Relaxed point defects in N2Th3Te2O (P-4m2)

Each is one defect in a periodic cell, named by the atoms that it adds and removes. Nearby atoms may have rearranged, and its site needn't be the most stable one. Unless it was free, the lattice is the bulk crystal's, which may come from another functional.

N in place of one Th atom (N33O16Te32Th47, charge -5), loosely relaxed in r2SCAN+rVV10:
128
Lattice="8.2113 8.2113 0 -8.2113 8.2113 0 0 0 20.8637" pbc="T T T"
N 0 0.021 0.023
N -2.04 2.061 0.023
N 2.04 2.061 0.024
N 0 4.101 0.023
Th -4.107 6.165 1.13
Th 4.107 6.166 1.129
Th -4.099 10.278 1.141
Th 0 10.274 1.128
Th 4.099 10.277 1.141
Th 0 14.37 1.143
Th 0 2.065 1.23
Th 0 6.171 1.161
Te -2.122 4.174 3.153
Te 2.121 4.174 3.153
Te -6.106 8.154 3.169
Te 6.106 8.153 3.169
Te -2.038 8.26 3.154
Te 2.039 8.262 3.153
Te -2.026 12.307 3.16
Te 2.024 12.305 3.161
Th 0 6.147 5.255
Th -4.107 6.157 5.347
Th 4.107 6.157 5.348
Th -4.157 10.253 5.333
Th 4.156 10.253 5.333
Th 0 10.277 5.361
Th 0 14.453 5.357
N 0.001 4.242 6.203
O -2.084 6.213 6.341
O 2.084 6.213 6.342
N -4.063 8.195 6.364
N 0 8.225 6.358
N 4.063 8.195 6.365
O -2.054 10.264 6.369
O 2.053 10.265 6.369
N -4.054 12.32 6.358
N 0 12.328 6.381
N 4.054 12.32 6.357
O -2.062 14.355 6.381
O 2.062 14.355 6.38
O -5.922 10.215 6.539
O 5.921 10.215 6.539
N 0 16.231 6.584
N 0 3.243 7.102
Th -1.999 4.023 7.71
Th 1.999 4.023 7.711
Th -2.067 8.188 7.703
Th 2.067 8.188 7.703
Th -6.238 8.276 7.718
Th 6.237 8.276 7.718
Th -2.066 12.325 7.727
Th 2.066 12.326 7.728
Te -4.111 6.162 9.265
Te 0 6.155 9.254
Te 4.114 6.162 9.267
Te -4.062 10.248 9.334
Te 4.058 10.248 9.333
Te 0.002 10.253 9.259
Te -0.004 14.314 9.356
Te 0.001 1.953 9.583
Te -2.065 4.098 11.608
Te 2.065 4.095 11.608
Te -6.133 8.16 11.625
Te -2.043 8.183 11.605
Te 2.043 8.184 11.605
Te 6.132 8.159 11.625
Te -2.05 12.288 11.616
Te 2.049 12.286 11.616
Th 0 2.018 13.006
Th -4.104 10.234 13.04
Th 4.105 10.235 13.04
Th 0 14.342 13.042
Th -4.101 6.127 13.058
Th 0.001 6.125 13.054
Th 4.101 6.127 13.058
Th 0 10.236 13.058
N 0.001 4.087 14.444
O -6.155 10.237 14.442
O 6.155 10.237 14.442
N 0 16.389 14.441
O -2.051 6.133 14.459
O 2.051 6.132 14.459
N -4.098 8.185 14.453
N 0.001 8.187 14.455
N 4.099 8.186 14.453
O -2.051 10.236 14.452
O 2.052 10.236 14.452
N -4.106 12.287 14.452
N 0 12.285 14.453
N 4.106 12.287 14.452
O -2.056 14.338 14.459
O 2.056 14.338 14.458
Th -2.049 4.072 15.461
Th 2.049 4.072 15.461
Th -6.16 8.185 15.455
Th -2.054 8.184 15.471
Th 2.054 8.184 15.471
Th 6.16 8.186 15.455
Th -2.055 12.289 15.465
Th 2.055 12.289 15.466
Te 0.001 2.044 17.604
Te 0 6.141 17.603
Te -4.103 6.151 17.599
Te 4.106 6.152 17.598
Te -4.111 10.255 17.599
Te 0.001 10.256 17.597
Te 4.113 10.256 17.6
Te 0.001 14.367 17.601
Th -2.053 8.217 19.727
Th 2.053 8.217 19.727
Th -2.054 12.327 19.72
Th 2.054 12.327 19.72
Th -2.038 4.105 19.753
Th 2.038 4.105 19.753
Th -6.171 8.234 19.751
Th 6.172 8.233 19.751
N -4.107 4.109 20.826
N 4.107 4.109 20.826
N -6.167 6.166 20.83
N -2.049 6.168 20.836
N 2.049 6.168 20.836
N 6.167 6.166 20.83
N -4.107 8.227 20.833
N 0 8.222 20.837
N 4.107 8.227 20.832
N -2.053 10.274 20.832
N 2.052 10.274 20.832
N 0 12.323 20.828

N in place of one Th atom (N33O16Te32Th47, charge -2, atomic moments summing to 0.6 μB), loosely relaxed in r2SCAN+rVV10:
128
Lattice="8.2113 8.2113 0 -8.2113 8.2113 0 0 0 20.8637" pbc="T T T"
N -2.048 10.264 -0.001
N 2.054 10.264 -0.001
N 0.002 0.013 0.052
N -2.038 2.05 0.057
N 2.043 2.05 0.056
N 0.003 4.089 0.059
Th -4.103 6.158 1.141
Th 4.106 6.156 1.139
Th 0.003 10.264 1.142
Th 0.003 6.165 1.158
Th -4.097 10.258 1.155
Th 4.102 10.261 1.157
Th 0.004 14.363 1.156
Th 0.003 2.048 1.259
Te -2.13 4.166 3.226
Te 2.131 4.164 3.219
Te -6.052 8.114 3.191
Te 6.051 8.099 3.183
Te -2.029 8.245 3.226
Te 2.035 8.246 3.229
Te -1.999 12.308 3.244
Te 2.003 12.305 3.247
N -0.151 1.13 5.312
Th -0.003 6.055 5.354
Th -4.1 6.152 5.358
Th 4.1 6.158 5.359
Th 0.001 10.21 5.368
Th -4.161 10.263 5.361
Th 4.167 10.258 5.374
Th 0.001 14.285 5.397
N 0.072 0.32 6.143
O -6.171 6.187 6.389
O -2.07 6.167 6.402
O 2.064 6.163 6.4
O 6.171 6.206 6.384
N -4.074 8.198 6.437
N -0.001 8.184 6.417
N 4.068 8.196 6.45
O -2.059 10.252 6.4
O 2.059 10.252 6.403
N -4.053 12.325 6.392
N -0.002 12.305 6.364
N 4.057 12.321 6.398
N -0.007 4.28 6.59
O -5.951 10.237 6.62
O 5.933 10.228 6.669
Th 1.967 4.05 7.727
Th -1.974 4.054 7.744
Th -2.028 8.184 7.771
Th 2.02 8.181 7.775
Th -6 8.289 7.829
Th -2.093 12.302 7.754
Th 2.091 12.302 7.757
Th 5.987 8.28 7.866
Te 0 14.441 9.088
Te 0.003 1.99 9.314
Te -4.088 6.137 9.294
Te 4.08 6.129 9.297
Te -0.001 10.282 9.269
Te -0.003 6.173 9.378
Te -4.043 10.28 9.386
Te 4.028 10.28 9.405
Te -2.061 4.096 11.588
Te 2.05 4.093 11.594
Te -6.167 8.194 11.586
Te -2.053 8.214 11.596
Te 2.044 8.214 11.598
Te 6.164 8.193 11.579
Te -2.025 12.349 11.585
Te 2.02 12.351 11.585
Th -0.004 6.154 13.047
Th 4.098 10.267 13.047
Th -0.003 2.05 13.06
Th -4.108 6.159 13.063
Th 4.102 6.157 13.064
Th -4.104 10.267 13.05
Th -0.003 10.268 13.074
Th -0.003 14.376 13.112
N -0.004 4.098 14.447
N 4.107 4.106 14.441
O -2.056 6.156 14.445
O 2.05 6.156 14.445
N -4.108 8.213 14.444
N -0.002 8.215 14.447
N 4.105 8.212 14.442
O -6.158 10.261 14.447
O -2.055 10.27 14.446
O 2.05 10.27 14.444
O 6.152 10.261 14.443
N 4.1 12.317 14.439
N -0.004 0.004 14.461
O -6.159 6.162 14.467
O 6.153 6.163 14.466
N -0.002 12.321 14.47
Th -2.056 4.104 15.476
Th 2.049 4.105 15.476
Th -6.152 8.218 15.491
Th -2.055 8.21 15.475
Th 2.05 8.21 15.473
Th 6.146 8.219 15.494
Th -2.063 12.317 15.491
Th 2.057 12.316 15.491
Te -0.001 2.056 17.62
Te -4.102 6.159 17.603
Te -0.002 6.151 17.599
Te 4.104 6.16 17.602
Te -4.112 10.263 17.603
Te 0.001 10.265 17.595
Te 4.114 10.265 17.603
Te -0.001 14.379 17.616
Th -2.048 8.21 19.736
Th 2.054 8.21 19.736
Th -2.051 12.317 19.738
Th 2.056 12.317 19.737
Th -2.033 4.089 19.773
Th 2.039 4.089 19.771
Th -6.171 8.224 19.769
Th 6.176 8.224 19.77
N -4.1 8.218 20.85
N -2.039 6.158 20.857
N 2.044 6.158 20.855
N 0.003 8.213 20.86
N 4.105 8.219 20.852
N -4.104 12.306 20.857
N 0.003 12.314 20.858
N 4.108 12.306 20.856
N -2.045 14.367 20.853
N 2.05 14.367 20.851

N in place of one Th atom (N33O16Te32Th47, charge -4, atomic moments summing to 0.7 μB), relaxed in r2SCAN+rVV10:
128
Lattice="8.2113 8.2113 0 -8.2113 8.2113 0 0 0 20.8637" pbc="T T T"
N 0 0.012 0.023
N -2.04 2.052 0.022
N 2.04 2.052 0.021
N -0.001 4.091 0.015
Th -4.106 6.155 1.128
Th 0 6.159 1.139
Th 4.105 6.155 1.128
Th -4.102 10.268 1.135
Th 0 10.265 1.12
Th 4.101 10.267 1.135
Th 0 14.363 1.139
Th 0 2.055 1.222
Te -2.119 4.177 3.155
Te 2.118 4.177 3.156
Te -6.096 8.142 3.165
Te 6.094 8.142 3.166
Te -2.03 8.23 3.16
Te 2.029 8.23 3.16
Te -2.033 12.296 3.16
Te 2.033 12.296 3.159
Th 0 6.196 5.305
Th -4.147 10.248 5.336
Th 4.148 10.248 5.337
Th -4.105 6.159 5.353
Th 4.106 6.159 5.352
Th 0.001 10.294 5.366
Th 0 14.462 5.359
N 0 4.232 6.267
O -6.146 6.145 6.385
O 6.146 6.145 6.385
O -2.075 6.204 6.361
O 2.076 6.204 6.36
N -4.057 8.195 6.372
N 0 8.23 6.365
N 4.057 8.195 6.372
O -2.054 10.269 6.378
O 2.054 10.269 6.378
N -4.066 12.317 6.376
N 0 12.338 6.39
N 4.066 12.317 6.376
O -5.917 10.218 6.548
O 5.917 10.217 6.549
N 0 16.232 6.593
N 0 3.168 7.019
Th -2.056 4.011 7.715
Th 2.057 4.011 7.714
Th -2.077 8.195 7.73
Th 2.078 8.195 7.73
Th -6.232 8.267 7.721
Th 6.232 8.266 7.721
Th -2.057 12.331 7.743
Th 2.058 12.331 7.743
Te 0.001 6.133 9.222
Te -4.116 6.153 9.265
Te 4.113 6.154 9.265
Te -4.061 10.258 9.333
Te -0.002 10.252 9.255
Te 4.061 10.257 9.334
Te 0 14.332 9.364
Te 0 1.994 9.565
Te -2.06 4.104 11.601
Te 2.06 4.105 11.601
Te -6.142 8.175 11.61
Te -2.034 8.182 11.6
Te 2.035 8.181 11.6
Te 6.142 8.175 11.61
Te -2.048 12.301 11.611
Te 2.05 12.302 11.611
Th 0 2.031 13.009
Th -4.103 10.244 13.037
Th 4.104 10.245 13.037
Th 0 14.353 13.037
Th -4.102 6.139 13.054
Th 0 6.136 13.061
Th 4.102 6.139 13.054
Th 0 10.246 13.057
N 0 4.095 14.443
N -4.1 8.194 14.444
N 4.101 8.194 14.444
O -6.155 10.247 14.436
O -2.051 10.244 14.446
O 2.052 10.244 14.446
O 6.155 10.247 14.436
N -4.105 12.298 14.445
N 0 12.295 14.447
N 4.106 12.298 14.445
O -2.055 14.35 14.449
O 2.056 14.35 14.449
N 0 16.4 14.435
O -2.052 6.142 14.457
O 2.052 6.141 14.456
N 0 8.194 14.454
Th -2.051 4.081 15.46
Th 2.051 4.081 15.46
Th -6.161 8.196 15.452
Th -2.056 8.194 15.468
Th 2.056 8.194 15.468
Th 6.161 8.196 15.452
Th -2.054 12.299 15.46
Th 2.054 12.299 15.46
Te 0 2.044 17.605
Te 0 6.144 17.606
Te -4.105 6.15 17.602
Te 4.107 6.15 17.601
Te -4.112 10.259 17.602
Te 0 10.257 17.6
Te 4.113 10.259 17.602
Te 0 14.37 17.601
Th -2.041 4.094 19.743
Th 2.04 4.094 19.744
Th -6.171 8.222 19.747
Th -2.055 8.208 19.72
Th 2.055 8.208 19.72
Th 6.171 8.222 19.747
Th -2.054 12.319 19.717
Th 2.054 12.319 19.716
N -2.049 6.157 20.833
N 2.048 6.157 20.832
N -4.107 8.217 20.835
N 0 8.211 20.833
N 4.106 8.216 20.835
N -2.055 10.264 20.833
N 2.054 10.264 20.834
N -4.105 12.31 20.828
N 0 12.316 20.83
N 4.105 12.31 20.829
N -2.047 14.368 20.834
N 2.046 14.368 20.834

Te in place of one N atom (N31O16Te33Th48, charge +1), loosely relaxed in r2SCAN+rVV10:
128
Lattice="8.2113 8.2113 0 -8.2113 8.2113 0 0 0 20.8637" pbc="T T T"
Th 0.001 2.028 1.075
Th -4.11 6.169 1.096
Th 0.001 6.159 1.104
Th 4.111 6.169 1.096
Th -4.11 10.246 1.096
Th 4.111 10.246 1.096
Th 0.001 10.257 1.103
Th 0.001 14.387 1.073
Te -2.104 4.198 3.19
Te 2.102 4.199 3.189
Te -6.105 8.205 3.174
Te 6.108 8.206 3.175
Te -2.104 12.215 3.187
Te 2.104 12.214 3.186
Te -2.049 8.208 3.283
Te 2.051 8.208 3.283
Th 0 2.599 5.094
Th 0.001 13.818 5.086
Th -4.17 6.168 5.444
Th 4.173 6.168 5.442
Th 0 6.3 5.378
Th 0.001 10.119 5.376
Th -4.171 10.252 5.444
Th 4.173 10.253 5.442
O -1.984 2.322 6.304
O 1.983 2.335 6.293
Te -8.201 8.207 6.268
O -1.981 14.087 6.286
O 1.984 14.081 6.287
N -0.002 4.293 6.449
O -2.076 6.232 6.448
O 2.076 6.23 6.446
O -2.076 10.189 6.446
O 2.078 10.19 6.445
N 0 12.125 6.446
N -4.102 4.104 6.466
N 0.001 8.21 6.537
N -4.104 12.316 6.466
N -4.222 8.21 6.59
N 4.221 8.211 6.585
Th -2.045 4.138 7.797
Th 2.046 4.139 7.794
Th -2.042 12.285 7.792
Th 2.045 12.282 7.792
Th -2.051 8.211 7.892
Th 2.055 8.211 7.891
Th -5.937 8.212 8.211
Th 5.945 8.218 8.198
Te 0.002 2.074 9.325
Te 0.002 14.35 9.319
Te -4.063 6.078 9.382
Te 4.064 6.081 9.378
Te 0.002 6.166 9.361
Te -4.06 10.344 9.381
Te -0.001 10.255 9.36
Te 4.063 10.342 9.382
Te -2.046 4.101 11.599
Te 2.052 4.105 11.598
Te -6.154 8.209 11.588
Te -2.058 8.213 11.576
Te 2.061 8.21 11.577
Te 6.155 8.212 11.587
Te -2.047 12.319 11.6
Te 2.049 12.321 11.601
Th 0.002 2.063 13.07
Th -4.1 6.152 13.085
Th 0.001 6.16 13.067
Th 4.103 6.152 13.085
Th -4.1 10.27 13.085
Th 0.002 10.262 13.067
Th 4.103 10.27 13.085
Th 0.001 14.359 13.071
N 0.002 0 14.428
N -4.104 4.105 14.45
N 0.002 4.104 14.443
O -6.157 6.162 14.442
O -2.052 6.16 14.445
O 2.055 6.16 14.445
O 6.161 6.162 14.442
N -4.106 8.211 14.444
N 0.002 8.211 14.435
N 4.11 8.211 14.444
O -6.157 10.26 14.442
O -2.052 10.262 14.445
O 2.055 10.262 14.445
O 6.161 10.26 14.441
N -4.104 12.317 14.45
N 0.002 12.318 14.444
Th -2.048 4.105 15.483
Th 2.051 4.105 15.483
Th -6.161 8.211 15.485
Th -2.05 8.211 15.483
Th 2.053 8.211 15.483
Th 6.164 8.211 15.485
Th -2.048 12.318 15.483
Th 2.05 12.318 15.483
Te 0.001 2.053 17.587
Te -4.105 6.157 17.59
Te 0.001 6.157 17.592
Te 4.106 6.157 17.591
Te -4.104 10.265 17.59
Te 0.001 10.263 17.592
Te 4.107 10.265 17.59
Te 0 14.368 17.587
Th -2.055 4.108 19.704
Th 2.056 4.108 19.704
Th -6.148 8.208 19.675
Th -2.046 8.208 19.693
Th 2.048 8.208 19.692
Th 6.15 8.208 19.676
Th -2.055 12.308 19.703
Th 2.056 12.308 19.702
N 0.001 4.102 20.843
N -6.159 6.158 20.821
N -2.05 6.161 20.837
N 2.052 6.161 20.837
N -4.101 8.208 20.81
N 0.001 8.208 20.84
N 4.102 8.208 20.81
N -6.16 10.257 20.822
N -2.05 10.255 20.836
N 2.052 10.255 20.836
N 6.161 10.258 20.823
N -4.105 12.314 20.837
N 0.001 12.314 20.841
N 4.106 12.313 20.837
N -2.05 14.37 20.821
N 0.001 16.419 20.801

Te in place of one Th atom (N32O16Te33Th47, charge -2), relaxed in r2SCAN+rVV10:
128
Lattice="8.2113 8.2113 0 -8.2113 8.2113 0 0 0 20.8637" pbc="T T T"
N -4.104 4.106 0.003
N 4.104 4.105 0.003
N -6.158 6.161 0.007
N -2.053 6.156 0.007
N 2.054 6.156 0.006
N 6.158 6.161 0.007
N -4.107 8.211 0.003
N 0 8.212 0.02
N 4.108 8.211 0.003
N -2.052 10.264 0.019
N 2.052 10.264 0.02
N 0 12.316 0.02
Th 0.001 2.053 1.126
Th -4.106 6.159 1.127
Th 0.001 6.151 1.127
Th 4.106 6.158 1.128
Th -4.112 10.264 1.127
Th 0 10.264 1.142
Th 4.113 10.264 1.127
Th 0.001 14.377 1.128
Te -2.059 4.11 3.231
Te 2.057 4.113 3.227
Te -6.154 8.203 3.23
Te -2.054 8.213 3.24
Te 2.053 8.214 3.241
Te 6.151 8.206 3.231
Te -2.055 12.314 3.239
Te 2.053 12.313 3.239
Th -4.108 6.157 5.344
Th -0.001 6.173 5.346
Th 4.104 6.157 5.344
Th -0.002 14.352 5.346
Th -0.002 2.051 5.409
Th -4.095 10.262 5.354
Th -0.002 10.263 5.368
Th 4.091 10.262 5.355
N -0.002 4.15 6.349
O -6.125 10.263 6.338
O 6.121 10.263 6.338
N -0.002 16.374 6.35
N -4.11 4.115 6.39
N 4.106 4.115 6.391
O 6.148 6.148 6.386
O -2.063 6.165 6.385
O 2.059 6.165 6.387
N -4.105 8.199 6.391
N -0.002 8.217 6.397
N 4.101 8.199 6.391
O -2.053 10.263 6.394
O 2.049 10.263 6.394
N -0.002 12.308 6.398
O 2.059 14.36 6.386
Th -2.063 4.12 7.745
Th 2.059 4.119 7.746
Th -6.153 8.194 7.746
Th 6.149 8.193 7.746
Th -2.053 8.21 7.782
Th 2.049 8.211 7.782
Th -2.054 12.315 7.782
Th 2.049 12.314 7.782
Te -0.002 2.052 8.991
Te -0.002 6.158 9.239
Te -4.115 10.263 9.232
Te 4.117 10.263 9.232
Te -0.003 14.358 9.241
Te -4.109 6.154 9.289
Te 4.104 6.157 9.29
Te -0.007 10.266 9.257
Te -2.036 4.097 11.576
Te 2.027 4.1 11.581
Te -6.185 8.214 11.584
Te -2.065 8.222 11.576
Te 2.06 8.219 11.578
Te 6.175 8.215 11.577
Te -2.063 12.301 11.574
Te 2.057 12.304 11.577
Te -0.007 2.049 12.25
Th -4.109 6.156 13.122
Th -0.004 6.167 13.138
Th 4.102 6.155 13.122
Th -4.136 10.262 13.148
Th -0.003 10.261 13.108
Th 4.128 10.262 13.15
Th -0.004 14.356 13.139
O -6.109 6.118 14.448
O 6.101 6.118 14.447
O -2.11 6.194 14.447
O 2.103 6.194 14.448
N -4.126 4.131 14.453
N 4.119 4.13 14.453
N -4.092 8.182 14.453
N -0.003 8.227 14.488
N 4.086 8.181 14.453
O -2.067 10.262 14.48
O 2.06 10.262 14.481
N -0.003 12.296 14.488
N -0.004 4.437 14.63
O -5.937 10.261 14.625
O 5.93 10.261 14.627
N -0.004 16.086 14.63
Th -2.013 4.091 15.473
Th 2.005 4.09 15.472
Th -6.207 8.221 15.472
Th -2.077 8.202 15.511
Th 2.07 8.202 15.511
Th 6.198 8.22 15.473
Th -2.078 12.321 15.511
Th 2.07 12.321 15.511
Te 0.001 2.049 17.624
Te -4.109 6.156 17.653
Te -0.001 6.194 17.693
Te 4.102 6.156 17.652
Te -4.071 10.263 17.678
Te 0 10.262 17.662
Te 4.07 10.262 17.676
Te -0.002 14.331 17.692
Th -2.055 4.109 19.719
Th 2.055 4.109 19.719
Th -6.156 8.208 19.719
Th -2.048 8.215 19.732
Th 2.048 8.215 19.733
Th 6.156 8.208 19.719
Th -2.048 12.313 19.733
Th 2.048 12.313 19.733
N 0 0.002 20.859
N -2.05 2.053 20.859
N 2.051 2.053 20.858
N 0 4.103 20.859

Te in place of one Th atom (N32O16Te33Th47, charge -4), relaxed in r2SCAN+rVV10:
128
Lattice="8.2113 8.2113 0 -8.2113 8.2113 0 0 0 20.8637" pbc="T T T"
N 0.006 3.921 0.077
N -6.167 10.098 0.07
N 6.183 10.098 0.066
N 0.007 16.268 0.052
Th -4.082 5.976 1.084
Th 4.105 5.997 1.123
Th -4.079 10.088 1.148
Th 0.005 10.108 1.128
Th 4.097 10.102 1.145
Th 0.017 14.181 1.129
Th 0.001 6.012 1.151
Th 0.005 1.862 1.316
Te -5.933 7.821 3.027
Te 6.001 7.948 3.105
Te -2.157 4.144 3.194
Te 2.104 4.132 3.183
Te 2.026 8.15 3.195
Te -2.011 8.167 3.195
Te -2.067 12.202 3.179
Te 2.002 12.16 3.165
Te 0.31 1.688 4.909
Th -0.007 14.523 5.321
Th -0.008 6.17 5.4
Th -4.119 6.257 5.359
Th 4.079 6.26 5.369
Th -0.048 10.338 5.366
Th -4.322 10.374 5.404
Th 4.163 10.381 5.372
N -0.027 12.411 6.346
N -0.002 0.114 6.396
N -4.175 4.205 6.393
N 4.119 4.223 6.409
O -6.186 6.247 6.38
O -2.092 6.278 6.419
O 2.06 6.298 6.442
O 6.155 6.263 6.367
N -4.151 8.3 6.423
N -0.028 8.286 6.421
N 4.087 8.308 6.407
O -2.125 10.344 6.386
O 2.039 10.344 6.381
O 5.96 10.384 6.639
N 0.003 4.452 6.712
O -5.887 10.416 6.944
Th 6.148 8.396 7.74
Th -2.096 12.417 7.711
Th 2.039 12.415 7.716
Th -1.993 4.174 7.776
Th -2.092 8.309 7.752
Th 2.038 8.312 7.759
Th -6.167 8.36 7.837
Th 1.973 4.22 7.886
Te -0.031 14.461 9.228
Te -4.127 6.24 9.297
Te 4.124 6.283 9.301
Te -0.022 10.376 9.26
Te -0.034 2.137 9.424
Te -0.041 6.329 9.425
Te -4.025 10.357 9.444
Te 4.042 10.364 9.357
Te -2.071 4.187 11.603
Te 2.049 4.193 11.583
Te -6.169 8.269 11.591
Te -2.058 8.284 11.631
Te 2.045 8.298 11.618
Te 6.144 8.272 11.614
Te -2.034 12.412 11.621
Te 2.019 12.401 11.609
Th -0.008 2.12 13.036
Th -0.007 6.227 13.041
Th -4.112 10.336 13.029
Th 4.095 10.335 13.047
Th -4.117 6.225 13.055
Th 4.099 6.229 13.057
Th -0.008 10.333 13.076
Th -0.008 14.442 13.083
N -0.004 0.061 14.45
O -2.061 2.112 14.443
O 2.047 2.113 14.432
N -4.115 4.164 14.441
N -0.004 4.158 14.435
N 4.095 4.168 14.436
O -2.062 6.213 14.446
O 2.047 6.214 14.443
N -4.119 8.268 14.437
N 4.098 8.269 14.446
O -6.166 6.221 14.455
O 6.15 6.221 14.462
N -0.005 8.272 14.452
O -2.062 10.327 14.45
O 2.046 10.326 14.454
N -0.006 12.377 14.467
Th -2.059 4.166 15.465
Th 2.045 4.165 15.468
Th -6.161 8.279 15.475
Th -2.067 8.269 15.458
Th 2.046 8.269 15.469
Th 6.148 8.278 15.474
Th -2.07 12.379 15.474
Th 2.051 12.38 15.478
Te 0.005 2.005 17.609
Te -4.106 6.124 17.586
Te 0.004 6.103 17.588
Te 4.106 6.121 17.594
Te -4.12 10.229 17.591
Te -0.003 10.218 17.584
Te 4.121 10.221 17.59
Te -0.004 14.339 17.597
Th 2.056 8.048 19.722
Th -2.037 8.052 19.708
Th 2.061 12.143 19.701
Th -2.057 12.155 19.718
Th -2.004 3.901 19.764
Th 2.03 3.911 19.785
Th -6.171 8.068 19.765
Th 6.184 8.065 19.772
N -2.014 5.997 20.804
N 2.038 6.003 20.831
N -4.086 8.063 20.806
N 0.006 8.062 20.836
N 4.104 8.063 20.826
N -2.045 10.109 20.83
N 2.056 10.107 20.832
N -4.107 12.143 20.838
N 0.004 12.148 20.815
N 4.121 12.127 20.803
N -2.046 14.207 20.825
N 2.055 14.196 20.791

Te in place of one Th atom (N32O16Te33Th47, charge -6), relaxed in r2SCAN+rVV10:
128
Lattice="8.2113 8.2113 0 -8.2113 8.2113 0 0 0 20.8637" pbc="T T T"
N 2.009 2.023 0.04
N -0.05 4.082 0.039
N 8.161 8.176 0.037
N 6.104 10.234 0.052
Th -4.159 6.144 1.095
Th 4.045 6.108 1.09
Th -0.05 6.15 1.14
Th -4.135 10.233 1.145
Th -0.045 10.235 1.138
Th 4.035 10.232 1.148
Th -0.051 14.316 1.139
Th -0.051 2.02 1.296
Te -2.313 4.412 3.116
Te 5.866 7.859 3.086
Te -5.982 7.999 3.145
Te 2.203 4.274 3.163
Te 1.982 8.243 3.17
Te -2.023 8.276 3.187
Te -2.027 12.225 3.176
Te 1.99 12.255 3.168
Te -0.333 1.963 4.373
Th -4.071 6.183 5.349
Th 4.135 6.173 5.346
Th 0.018 6.069 5.379
Th -4.201 10.282 5.398
Th 0.047 10.29 5.354
Th 4.394 10.282 5.377
Th 0.018 14.536 5.375
N -4.064 4.128 6.404
O -6.114 6.153 6.396
O -2.041 6.219 6.422
O 2.095 6.207 6.4
N -4.061 8.231 6.416
N 0.034 8.222 6.387
N 4.148 8.227 6.405
O -2.04 10.284 6.379
O 2.135 10.284 6.358
N -4.062 12.334 6.412
N 0.033 12.356 6.38
O -2.042 14.356 6.415
N 0.018 4.381 6.734
O -5.983 10.28 6.681
N 0.024 16.173 6.784
O 5.998 10.285 6.869
Th -2.031 8.234 7.725
Th 2.112 8.241 7.697
Th -2.028 12.34 7.717
Th 2.109 12.333 7.691
Th 2.01 4.089 7.787
Th -6.191 8.263 7.809
Th -1.961 4.114 7.852
Th 6.245 8.242 7.867
Te -4.087 6.184 9.316
Te 4.12 6.165 9.315
Te 0.036 10.283 9.259
Te 0.038 6.26 9.421
Te -4.017 10.287 9.38
Te 4.041 10.283 9.42
Te 0.037 14.3 9.439
Te 0.038 2.071 9.472
Te -2.05 4.131 11.607
Te 2.081 4.122 11.619
Te -6.129 8.221 11.613
Te -2.038 8.236 11.631
Te 2.061 8.233 11.649
Te 6.162 8.211 11.603
Te -2.039 12.317 11.636
Te 2.061 12.32 11.652
Th 0.011 2.065 13.037
Th 0.011 6.171 13.046
Th 4.119 10.276 13.049
Th 0.012 14.381 13.043
Th -4.093 6.171 13.058
Th 4.118 6.17 13.059
Th -4.094 10.276 13.056
Th 0.01 10.276 13.086
N 0.008 0.014 14.442
O -2.042 2.063 14.445
O 2.061 2.062 14.449
N 0.008 4.111 14.444
O 6.167 6.173 14.45
N -4.088 4.12 14.452
N 4.112 4.118 14.453
O -6.148 6.174 14.453
O -2.044 6.166 14.45
O 2.062 6.165 14.454
N -4.099 8.218 14.452
N 0.007 8.223 14.465
N 4.123 8.217 14.451
O -2.047 10.274 14.473
O 2.065 10.274 14.474
N 0.007 12.324 14.466
Th -2.04 4.115 15.476
Th 2.061 4.116 15.473
Th -6.151 8.222 15.473
Th -2.047 8.215 15.476
Th 2.069 8.216 15.471
Th 6.172 8.223 15.476
Th -2.047 12.335 15.475
Th 2.069 12.335 15.47
Te -0.022 2.044 17.6
Te -0.015 6.14 17.581
Te -4.121 6.154 17.58
Te 4.094 6.155 17.579
Te -4.142 10.255 17.58
Te -0.017 10.257 17.577
Te 4.104 10.258 17.584
Te -0.015 14.373 17.58
Th -2.095 8.189 19.714
Th 2.004 8.184 19.716
Th -2.096 12.278 19.712
Th 2.007 12.285 19.717
Th 1.973 4.044 19.759
Th -2.079 4.052 19.769
Th -6.235 8.209 19.761
Th 6.131 8.202 19.768
N -2.082 6.142 20.803
N 1.981 6.129 20.798
N -4.149 8.21 20.799
N -0.044 8.196 20.821
N 4.053 8.198 20.809
N -2.091 10.236 20.828
N 2.006 10.236 20.826
N -4.152 12.257 20.796
N -0.043 12.275 20.818
N 4.057 12.272 20.812
N -2.084 14.327 20.8
N 1.985 14.341 20.802
